Relaxed surfaces of MoN2Zr2 (I4/mmm)

Miller indices refer to the conventional cell with roughly a = 3.2 Å, c = 37.7 Å. A slab's termination, or an adsorbate's site, needn't be the most stable one. Unless it was free, the lattice is the bulk crystal's, which may come from another functional.

A (001) slab (3 Mo, 6 N and 6 Zr atoms), relaxed in PBEsol with the first 7 atoms held:
15
Lattice="3.2027 0 0 0 3.2027 0 0 0 31.1584" pbc="T T F"
Mo 1.601 1.601 11.789
Mo 0 0 13.273
Mo 1.601 1.601 14.757
Zr 0 0 16.703
N 1.601 1.601 16.86
N 0 0 19.043
Zr 1.601 1.601 19.046
N 0 0 7.475
Zr 1.601 1.601 7.615
N 1.601 1.601 9.683
Zr 0 0 9.849
N 1.601 1.601 21.33
Zr 0 0 21.35
Zr 1.601 1.601 23.506
N 0 0 23.693
